Relaxed structures: Im-3m K(110) on Fd-3m LaMg2(100)

6 cells of K(110) on 3 of LaMg2(100), with [1-1-1] along [001]; the film is strained by +1.1% and −4.7% in the plane and +0.5% along its normal. The learned potential PET-MAD placed the film on the substrate, for up to three pairs of terminations. DFT then relaxed up to 6 Å on each side of the interface, with the rest of the substrate held and the rest of the film rigid, and the same atoms of each slab alone.

The interface (K24La18Mg36), relaxed in r2SCAN+rVV10:
78
Lattice="6.1934 6.1934 0 -12.3869 6.1934 0 0 0 40.32" pbc="T T F"
La -3.092 3.091 7.269
La -9.285 9.284 7.269
La -3.092 9.284 7.269
Mg -10.858 6.189 8.037
Mg -7.729 6.191 8.033
Mg -4.664 6.189 8.037
Mg -1.536 6.191 8.033
Mg 1.529 6.189 8.037
Mg 4.658 6.191 8.033
La 0 3.091 9.084
La -6.194 9.284 9.084
La 0 9.284 9.084
Mg -3.092 1.547 10.233
Mg -9.288 4.644 10.231
Mg -3.095 4.644 10.231
Mg 3.099 4.644 10.231
Mg -9.286 7.74 10.233
Mg -3.092 7.74 10.233
La -0.003 0.003 11.312
La -6.196 6.196 11.312
La -0.003 6.196 11.312
Mg -4.645 3.097 12.382
Mg -1.548 3.097 12.382
Mg 1.548 3.097 12.382
Mg -7.742 9.29 12.382
Mg -4.645 9.29 12.382
Mg -1.548 9.29 12.382
La -9.29 6.193 13.477
La -3.097 6.193 13.477
La 3.097 6.193 13.477
Mg -0.007 1.555 14.582
Mg -6.189 4.644 14.578
Mg 0 4.645 14.582
Mg -6.194 7.739 14.563
Mg -0.002 7.746 14.582
Mg -6.195 10.845 14.561
La -3.097 3.101 15.723
La 3.097 3.104 15.717
La -3.098 9.293 15.716
Mg -10.865 6.197 16.754
Mg -7.72 6.198 16.753
Mg -4.66 6.204 16.764
Mg -1.528 6.204 16.77
Mg 1.524 6.191 16.77
Mg 4.656 6.191 16.767
La -6.187 3.12 17.741
La -6.198 9.293 17.662
La -0.014 3.084 17.752
Mg -9.283 4.644 18.847
Mg -9.302 7.749 18.849
Mg -3.116 1.563 18.866
Mg -3.083 4.643 18.866
Mg 3.094 4.607 18.873
Mg -3.104 7.789 18.871
K -0.001 6.224 20.747
K -6.099 6.429 20.76
K -6.305 12.139 20.756
K 2.514 2.816 22.196
K -3.064 3.108 22.226
K -2.601 9.577 22.205
K 2.715 5.792 25.426
K -2.788 6.535 25.441
K -7.59 7.521 25.541
K -4.883 10.975 25.564
K -0.391 2.721 25.725
K -5.862 3.382 25.677
K -3.161 2.99 29.284
K -0.064 6.086 29.284
K -5.225 7.119 29.284
K -10.386 8.151 29.284
K -2.128 10.215 29.284
K -7.29 11.248 29.284
K -0.579 2.472 33.047
K -5.74 3.505 33.047
K 2.518 5.569 33.047
K -2.643 6.601 33.047
K -7.804 7.633 33.047
K -4.708 10.73 33.047

The strained slab of Im-3m K(110) alone (K24), relaxed in r2SCAN+rVV10:
24
Lattice="6.1934 6.1934 0 -12.3869 6.1934 0 0 0 25.6" pbc="T T F"
K 2.112 2.326 7.188
K -3.054 3.302 7.175
K -8.239 4.382 7.192
K 5.231 5.396 7.189
K 0.015 6.436 7.184
K -5.106 7.454 7.174
K -0.573 2.468 10.928
K -5.747 3.502 10.935
K 2.523 5.568 10.936
K -2.654 6.599 10.948
K -7.808 7.628 10.933
K -4.716 10.728 10.956
K -3.173 2.974 14.664
K -0.076 6.071 14.664
K -5.237 7.103 14.664
K -10.398 8.136 14.664
K -2.141 10.2 14.664
K -7.302 11.232 14.664
K -0.591 2.457 18.426
K -5.752 3.489 18.426
K 2.506 5.553 18.426
K -2.655 6.586 18.426
K -7.817 7.618 18.426
K -4.72 10.715 18.426

The interface (K24La18Mg36), relaxed in r2SCAN+rVV10:
78
Lattice="6.1934 6.1934 0 -12.3869 6.1934 0 0 0 38.4" pbc="T T F"
Mg -10.855 6.196 6.5
Mg -7.731 6.193 6.502
Mg -4.662 6.196 6.5
Mg -1.537 6.193 6.502
Mg 1.531 6.196 6.5
Mg 4.656 6.193 6.502
La -0.009 3.093 7.544
La -6.202 9.287 7.544
La -0.009 9.287 7.544
Mg -3.097 1.57 8.552
Mg -3.101 4.625 8.55
Mg 3.092 4.624 8.55
Mg -9.291 7.764 8.552
Mg -3.097 7.764 8.552
Mg -3.101 10.818 8.55
La -0.006 0.003 9.521
La -6.199 6.197 9.521
La -0.006 6.197 9.521
Mg -4.644 3.096 10.724
Mg -1.548 3.099 10.72
Mg 1.549 3.096 10.724
Mg -7.742 9.293 10.72
Mg -4.644 9.29 10.724
Mg -1.548 9.293 10.72
La -9.29 6.193 11.784
La -3.097 6.193 11.784
La 3.097 6.193 11.784
Mg 0 1.548 12.879
Mg -6.193 4.645 12.879
Mg 0 4.645 12.879
Mg -6.193 7.742 12.879
Mg 0 7.742 12.879
Mg -6.193 10.838 12.879
La -3.101 3.092 13.997
La 3.097 3.118 13.957
La -3.097 9.306 13.999
Mg -10.831 6.212 15.049
Mg 4.642 6.208 15.04
Mg -7.746 6.21 15.051
Mg -4.636 6.208 15.057
Mg -1.568 6.172 15.059
Mg 1.536 6.181 15.054
La -0.035 9.296 16.167
La -0.036 3.103 16.296
La -6.143 9.284 16.255
Mg 3.167 4.628 17.278
Mg -9.307 7.829 17.258
Mg -3.169 4.612 17.363
Mg -9.253 4.684 17.419
Mg 2.994 7.737 17.376
Mg -3.055 7.782 17.352
La -0.003 0.16 17.977
La -0.03 5.975 18.003
La -6.192 6.407 18.001
K -6.241 3.127 20.498
K -1.371 2.753 20.62
K -5.454 9.676 20.634
K 2.629 5.138 20.875
K -3.107 6.371 20.945
K -9.135 7.011 20.87
K -5.998 6.433 24.326
K 1.02 1.328 24.414
K -0.631 5.571 24.401
K -3.829 2.426 24.464
K -2.886 9.623 24.486
K -7.969 10.458 24.604
K -1.314 1.86 28.177
K 1.782 4.957 28.177
K -3.379 5.989 28.177
K -8.54 7.021 28.177
K -0.282 9.086 28.177
K -5.443 10.118 28.177
K 1.267 1.342 31.94
K -3.894 2.375 31.94
K 4.364 4.439 31.94
K -0.797 5.471 31.94
K -5.958 6.504 31.94
K -2.861 9.6 31.94

The interface (K24La18Mg36), relaxed in r2SCAN+rVV10:
78
Lattice="6.1934 6.1934 0 -12.3869 6.1934 0 0 0 40.32" pbc="T T F"
Mg -7.422 6.186 7.301
Mg -1.229 6.186 7.301
Mg 4.965 6.186 7.301
La -6.173 3.088 8.314
La 0.02 3.088 8.314
La -6.173 9.282 8.314
Mg -3.083 1.541 9.223
Mg -9.276 4.647 9.223
Mg -3.083 4.647 9.223
Mg 3.111 4.647 9.223
Mg -9.276 7.735 9.223
Mg -3.083 7.735 9.223
La -6.224 6.196 10.285
La -0.03 6.196 10.285
La 6.163 6.196 10.285
Mg -4.635 3.096 11.418
Mg -1.548 3.097 11.425
Mg 1.558 3.096 11.418
Mg -7.742 9.291 11.425
Mg -4.635 9.29 11.418
Mg -1.548 9.291 11.425
La -9.296 6.192 12.539
La -3.102 6.192 12.539
La 3.091 6.192 12.539
Mg 0 1.548 13.572
Mg -6.193 4.645 13.572
Mg 0 4.645 13.572
Mg -6.193 7.742 13.572
Mg 0 7.742 13.572
Mg -6.193 10.838 13.572
La -3.119 3.082 14.717
La 3.073 3.087 14.708
La -3.117 9.291 14.699
Mg -10.827 6.196 15.768
Mg -7.739 6.204 15.758
Mg -4.614 6.207 15.767
Mg -1.549 6.193 15.773
Mg 1.565 6.188 15.769
Mg 4.633 6.186 15.755
La -6.148 3.095 16.805
La 0.012 3.087 16.829
La -6.149 9.274 16.852
Mg -3.101 1.557 18.039
Mg 3.088 4.63 18.022
Mg -9.266 4.667 18.009
Mg -3.092 4.661 18.048
Mg -9.298 7.746 18.044
Mg -3.046 7.769 18.051
La 6.161 6.202 18.818
La -6.17 6.287 18.822
La 0.028 6.187 18.86
Mg -1.23 3.112 19.948
Mg -7.447 9.295 19.95
Mg -1.133 9.359 19.892
K -4.323 9.757 21.535
K -4.436 3.261 21.696
K 1.656 2.443 21.75
K 3.554 6.024 21.796
K -2.004 6.343 22.128
K -7.44 6.376 22.465
K -1.831 2.643 25.336
K -6.361 10.644 25.263
K -1.287 9.523 25.486
K 1.112 5.792 25.566
K -4.383 6.444 25.781
K -9.531 7.64 25.917
K 0.388 1.952 29.301
K -4.774 2.984 29.301
K 3.484 5.048 29.301
K -1.677 6.081 29.301
K -6.838 7.113 29.301
K -3.741 10.21 29.301
K -2.192 2.466 33.064
K 0.905 5.563 33.064
K -4.256 6.595 33.064
K -9.418 7.628 33.064
K -1.16 9.692 33.064
K -6.321 10.724 33.064
